Relaxed point defects in Ba2ZnS3 (Pnma)

Each is one defect in a periodic cell, named by the atoms that it adds and removes. Nearby atoms may have rearranged, and its site needn't be the most stable one. Unless it was free, the lattice is the bulk crystal's, which may come from another functional.

Cu in place of one Zn atom (Ba24CuS36Zn11, charge +1, atomic moments summing to 1.5 μB), relaxed in r2SCAN:
72
Lattice="12.0935 0 0 0 12.6461 0 0 0 12.6653" pbc="T T T"
Ba 8.156 1.051 0.225
Ba 8.145 5.275 0.229
Ba 8.146 9.475 0.229
S 1.713 1.051 0.745
S 1.646 5.263 0.673
S 1.646 9.488 0.671
S 5.223 1.053 1.829
S 5.323 5.274 1.777
S 5.324 9.477 1.776
Ba 11.929 3.172 2.203
Ba 11.956 7.377 2.196
Ba 11.929 11.58 2.202
Zn 3.099 5.306 2.463
Zn 3.1 9.443 2.459
Cu 3.059 1.053 2.559
S 8.742 3.156 2.656
S 8.766 7.377 2.659
S 8.744 11.597 2.654
S 2.753 3.136 3.59
S 2.756 11.62 3.583
S 2.713 7.377 3.678
Zn 9.13 1.053 3.859
Zn 9.131 5.273 3.857
Zn 9.135 9.481 3.856
Ba 5.92 7.375 4.138
Ba 5.929 3.178 4.161
Ba 5.933 11.577 4.159
S 11.359 1.053 4.543
S 11.364 5.259 4.549
S 11.368 9.496 4.548
S 7.693 1.052 5.67
S 7.705 5.273 5.673
S 7.706 9.48 5.671
Ba 2.08 1.054 6.091
Ba 2.087 5.279 6.098
Ba 2.089 9.472 6.102
Ba 9.997 3.161 6.574
Ba 10.001 7.377 6.577
Ba 9.999 11.592 6.575
S 4.372 3.153 6.986
S 4.402 7.375 7.002
S 4.372 11.598 6.983
S 0.727 3.161 8.098
S 0.738 7.375 8.1
S 0.728 11.592 8.098
Ba 6.17 1.052 8.539
Ba 6.178 5.267 8.535
Ba 6.179 9.484 8.535
Zn 2.945 3.161 8.812
Zn 2.964 7.374 8.806
Zn 2.946 11.592 8.811
S 9.369 1.054 8.994
S 9.376 5.262 8.999
S 9.376 9.49 8.999
S 3.316 1.053 10.026
S 3.328 5.263 10
S 3.329 9.488 9.998
Zn 9.006 3.162 10.188
Zn 9.006 7.376 10.189
Zn 9.006 11.591 10.187
Ba 0.123 1.052 10.435
Ba 0.132 5.269 10.46
Ba 0.133 9.482 10.459
S 6.782 3.154 10.898
S 6.78 7.376 10.881
S 6.783 11.597 10.896
S 10.459 3.144 11.996
S 10.452 7.375 11.99
S 10.46 11.606 11.994
Ba 3.961 3.19 12.433
Ba 3.964 7.376 12.405
Ba 3.961 11.562 12.432

Cu in place of one Zn atom (Ba24CuS36Zn11, atomic moments summing to 0.8 μB), relaxed in r2SCAN:
72
Lattice="12.0935 0 0 0 12.6461 0 0 0 12.6653" pbc="T T T"
Ba 8.134 1.051 0.241
Ba 8.137 5.271 0.229
Ba 8.138 9.479 0.23
S 1.638 1.053 0.745
S 1.637 5.273 0.66
S 1.638 9.476 0.659
S 5.343 1.052 1.807
S 5.319 5.284 1.764
S 5.319 9.463 1.764
Ba 11.944 3.172 2.21
Ba 11.955 7.379 2.198
Ba 11.945 11.574 2.21
Cu 3.104 1.054 2.493
Zn 3.09 5.29 2.463
Zn 3.088 9.457 2.466
S 8.764 3.164 2.652
S 8.766 7.375 2.659
S 8.762 11.588 2.654
S 2.745 3.154 3.584
S 2.746 11.593 3.582
S 2.712 7.374 3.679
Zn 9.122 1.052 3.854
Zn 9.128 5.265 3.853
Zn 9.129 9.487 3.853
Ba 5.923 3.165 4.114
Ba 5.916 7.372 4.122
Ba 5.921 11.585 4.114
S 11.347 1.051 4.555
S 11.354 5.271 4.561
S 11.354 9.48 4.562
S 7.684 1.049 5.662
S 7.688 5.27 5.661
S 7.689 9.48 5.66
Ba 2.082 1.052 6.048
Ba 2.08 5.267 6.091
Ba 2.08 9.482 6.091
Ba 9.991 3.158 6.572
Ba 9.993 7.374 6.573
Ba 9.994 11.592 6.572
S 4.376 3.149 6.981
S 4.398 7.375 6.995
S 4.377 11.6 6.982
S 0.732 3.147 8.095
S 0.733 7.375 8.093
S 0.731 11.6 8.096
Ba 6.167 1.054 8.537
Ba 6.168 5.255 8.531
Ba 6.169 9.491 8.532
Zn 2.95 3.148 8.809
Zn 2.957 7.374 8.803
Zn 2.95 11.601 8.809
S 9.368 1.052 8.987
S 9.367 5.265 8.987
S 9.366 9.486 8.987
S 3.315 1.051 10.036
S 3.325 5.261 10
S 3.324 9.488 10
Zn 9 3.155 10.188
Zn 9.003 7.375 10.179
Zn 8.999 11.594 10.19
Ba 0.112 1.053 10.45
Ba 0.128 5.267 10.443
Ba 0.127 9.481 10.445
S 6.776 3.158 10.889
S 6.778 7.375 10.875
S 6.774 11.593 10.889
S 10.449 3.16 11.992
S 10.446 7.374 11.985
S 10.45 11.59 11.991
Ba 3.955 7.375 12.407
Ba 3.954 3.154 12.472
Ba 3.953 11.597 12.475

Cu in place of one Zn atom (Ba48CuS72Zn23, charge -1), relaxed in r2SCAN:
144
Lattice="-12.0935 -12.6461 0 12.0935 -12.6461 0 -12.0935 0 12.6653" pbc="T T T"
Ba -3.947 -20.024 0.239
Ba -3.963 -15.803 0.232
Ba 8.146 -15.808 0.237
Ba -3.988 -11.591 0.247
Ba 8.152 -11.592 0.242
Ba -3.961 -7.382 0.234
S 1.642 -19.992 0.672
S 1.643 -15.796 0.668
S -10.469 -11.591 0.666
S 1.642 -11.594 0.665
S 1.643 -7.388 0.669
S 1.641 -3.191 0.674
S -6.783 -15.835 1.767
S 5.314 -15.799 1.768
S -6.743 -11.593 1.767
S 5.313 -11.596 1.766
S 5.314 -7.387 1.769
S -6.78 -7.35 1.765
Ba -0.079 -22.155 2.208
Ba -0.135 -17.914 2.207
Ba -12.172 -13.675 2.209
Ba -0.14 -13.7 2.199
Ba -0.139 -9.486 2.2
Ba -0.136 -5.27 2.207
Zn -9.018 -15.81 2.506
Zn 3.087 -15.796 2.478
Cu -8.986 -11.581 2.479
Zn 3.086 -11.603 2.469
Zn -9.014 -7.37 2.501
Zn 3.087 -7.386 2.479
S -3.322 -22.136 2.662
S -3.331 -17.913 2.661
S -3.325 -13.707 2.652
S -3.322 -9.482 2.657
S -3.331 -5.269 2.661
S -3.325 -1.054 2.657
S -9.381 -17.949 3.679
S 2.713 -17.881 3.677
S -9.375 -13.763 3.67
S 2.713 -13.694 3.675
S 2.715 -9.498 3.67
S -9.374 -9.42 3.668
Zn -2.97 -11.602 3.848
Zn -2.962 -24.249 3.86
Zn -2.957 -20.028 3.855
Zn -2.961 -15.797 3.855
Zn -2.96 -7.384 3.854
Zn -2.958 -3.152 3.855
Ba -6.183 -22.131 4.125
Ba -6.188 -17.911 4.125
Ba -6.223 -13.672 4.081
Ba 5.909 -13.704 4.126
Ba -6.22 -9.515 4.081
Ba -6.188 -5.275 4.124
S -0.739 -20.016 4.564
S -12.834 -15.813 4.565
S -0.734 -15.801 4.563
S -12.84 -11.594 4.576
S -0.736 -11.595 4.554
S -0.733 -7.382 4.562
S -4.41 -24.242 5.663
S -4.408 -20.026 5.659
S -4.411 -15.798 5.653
S -4.404 -11.595 5.655
S -4.411 -7.388 5.651
S -4.408 -3.161 5.659
Ba -9.968 -11.591 5.981
Ba -9.998 -20.027 6.102
Ba -9.991 -15.799 6.082
Ba 2.094 -15.804 6.105
Ba 2.09 -11.592 6.102
Ba -9.989 -7.384 6.081
Ba -2.1 -17.912 6.565
Ba -14.18 -13.702 6.57
Ba -2.1 -13.697 6.569
Ba -14.181 -9.485 6.565
Ba -2.102 -9.49 6.563
Ba -2.1 -5.273 6.565
S -7.694 -22.132 7.005
S -7.69 -17.915 7.01
S -7.68 -13.691 7.003
S -7.682 -9.491 7.005
S -7.691 -5.266 7.01
S -7.694 -1.05 7.006
S -11.363 -17.919 8.107
S -11.354 -13.687 8.088
S 0.734 -13.694 8.114
S -11.354 -9.498 8.088
S 0.732 -9.491 8.111
S -11.363 -5.265 8.108
Ba -5.915 -20.025 8.543
Ba -5.912 -15.801 8.53
Ba -18.007 -11.591 8.544
Ba -5.908 -11.591 8.528
Ba -5.913 -7.381 8.53
Ba -5.916 -3.157 8.543
Zn -9.133 -22.139 8.822
Zn -9.138 -17.918 8.814
Zn -9.135 -13.68 8.791
Zn -9.136 -9.504 8.797
Zn -9.137 -5.262 8.814
Zn -9.13 -1.041 8.827
S -14.812 -15.805 8.991
S -2.715 -15.804 8.991
S -14.809 -11.591 8.984
S -2.711 -11.59 8.993
S -14.811 -7.377 8.989
S -2.716 -7.379 8.989
S -8.75 -24.236 10.008
S -8.762 -20.027 10.011
S -8.765 -15.803 9.997
S -8.757 -11.593 10.014
S -8.765 -7.381 9.998
S -8.761 -3.156 10.013
Zn -15.183 -17.914 10.184
Zn -3.089 -17.914 10.184
Zn -15.193 -13.686 10.194
Zn -3.083 -13.689 10.188
Zn -15.189 -9.495 10.19
Zn -3.088 -9.491 10.187
Ba -11.955 -15.801 10.45
Ba -11.955 -11.593 10.444
Ba -11.955 -7.384 10.45
Ba -11.953 -20.029 10.467
Ba 0.152 -11.592 10.501
Ba -11.951 -3.156 10.468
S -17.407 -17.921 10.888
S -5.313 -17.908 10.887
S -17.415 -13.7 10.888
S -5.312 -13.695 10.89
S -17.413 -9.481 10.887
S -5.315 -9.487 10.891
S -13.747 -22.124 11.994
S -13.739 -17.909 11.987
S -13.737 -13.697 11.986
S -1.651 -13.707 11.995
S -13.736 -9.489 11.986
S -13.738 -5.277 11.987
Ba -8.146 -17.921 12.427
Ba -8.139 -13.704 12.418
Ba -8.141 -9.483 12.423
Ba -8.147 -5.262 12.429
Ba -20.266 -13.649 12.517
Ba -20.264 -9.533 12.513
